Relaxed surfaces of CeNi2As2 (I4/mmm)

Miller indices refer to the conventional cell with roughly a = 4.0 Å, c = 10.1 Å. A slab's termination, or an adsorbate's site, needn't be the most stable one. Unless it was free, the lattice is the bulk crystal's, which may come from another functional.

A (001) slab (16 As, 8 Ce and 16 Ni atoms), relaxed in RPBE:
40
Lattice="5.7723 0 0 0 11.5455 0 0 0 25.9549" pbc="T T F"
Ce 0 0 8.269
Ce 0 5.772 8.269
As 2.886 0.001 9.082
As 0 2.886 9.085
As 2.886 5.774 9.082
As 0 8.659 9.085
Ni 1.389 1.387 10.426
Ni 4.384 1.387 10.426
Ni 1.389 4.386 10.425
Ni 4.384 4.386 10.425
Ni 1.389 7.16 10.426
Ni 4.384 7.16 10.426
Ni 1.389 10.158 10.425
Ni 4.384 10.158 10.425
As 2.886 2.886 11.548
As 2.886 8.659 11.548
As 0 0 11.76
As 0 5.773 11.76
Ce 2.886 0 12.979
Ce 0 2.886 12.976
Ce 2.886 5.773 12.979
Ce 0 8.659 12.976
As 2.886 2.886 14.195
As 2.886 8.659 14.195
As 0 0 14.407
As 0 5.773 14.407
Ni 1.497 1.5 15.529
Ni 4.275 1.5 15.529
Ni 1.497 4.273 15.53
Ni 4.275 4.273 15.53
Ni 1.497 7.272 15.529
Ni 4.275 7.272 15.529
Ni 1.497 10.046 15.53
Ni 4.275 10.046 15.53
As 2.886 0 16.87
As 0 2.885 16.873
As 2.886 5.773 16.87
As 0 8.658 16.873
Ce 2.886 2.887 17.686
Ce 2.886 8.66 17.686

A (001) slab with H added as an adsorbate (32 As, 16 Ce, 1 H and 32 Ni atoms, net moment 0.2 μB), relaxed in RPBE with the first 44 atoms held:
81
Lattice="11.5446 0 0 0 11.5455 0 0 0 25.9549" pbc="T T F"
Ce 0 0 7.019
Ce 5.772 0 7.019
Ce 0 5.772 7.019
Ce 5.772 5.772 7.019
As 2.886 0.001 7.832
As 8.658 0.001 7.832
As 0 2.886 7.835
As 5.772 2.886 7.835
As 2.886 5.774 7.832
As 8.658 5.774 7.832
As 0 8.659 7.835
As 5.772 8.659 7.835
Ni 1.389 1.387 9.176
Ni 4.384 1.387 9.176
Ni 7.161 1.387 9.176
Ni 10.156 1.387 9.176
Ni 1.389 4.386 9.175
Ni 4.384 4.386 9.175
Ni 7.161 4.386 9.175
Ni 10.156 4.386 9.175
Ni 1.389 7.16 9.176
Ni 4.384 7.16 9.176
Ni 7.161 7.16 9.176
Ni 10.156 7.16 9.176
Ni 1.389 10.158 9.175
Ni 4.384 10.158 9.175
Ni 7.161 10.158 9.175
Ni 10.156 10.158 9.175
As 2.886 2.886 10.298
As 8.658 2.886 10.298
As 2.886 8.659 10.298
As 8.658 8.659 10.298
As 0 0 10.51
As 5.772 0 10.51
As 0 5.773 10.51
As 5.772 5.773 10.51
Ce 2.886 0 11.729
Ce 8.658 0 11.729
Ce 0 2.886 11.726
Ce 5.772 2.886 11.726
Ce 2.886 5.773 11.729
Ce 8.658 5.773 11.729
Ce 0 8.659 11.726
Ce 5.772 8.659 11.726
As 8.658 2.887 12.945
As 2.886 8.66 12.945
As 8.658 8.658 12.943
As 2.886 2.886 12.963
As 0.003 0.004 13.163
As 5.769 0.004 13.163
As 0.005 5.77 13.162
As 5.768 5.77 13.162
Ni 1.49 1.498 14.285
Ni 4.282 1.498 14.285
Ni 7.269 1.502 14.276
Ni 10.048 1.502 14.276
Ni 1.494 4.279 14.286
Ni 4.278 4.279 14.286
Ni 7.27 4.277 14.276
Ni 10.047 4.277 14.276
Ni 1.499 7.272 14.276
Ni 4.274 7.272 14.276
Ni 7.269 7.271 14.273
Ni 10.048 7.271 14.273
Ni 1.494 10.045 14.276
Ni 4.278 10.045 14.276
Ni 7.269 10.045 14.273
Ni 10.048 10.045 14.273
As 2.886 0.005 15.593
As 8.658 0.001 15.607
As 0.004 2.89 15.602
As 5.769 2.89 15.602
As 2.886 5.77 15.602
As 8.658 5.774 15.611
As 0 8.657 15.613
As 5.772 8.657 15.613
Ce 8.658 8.659 16.443
Ce 8.658 2.886 16.453
Ce 2.886 8.66 16.453
Ce 2.886 2.884 16.637
H 2.886 2.836 18.769
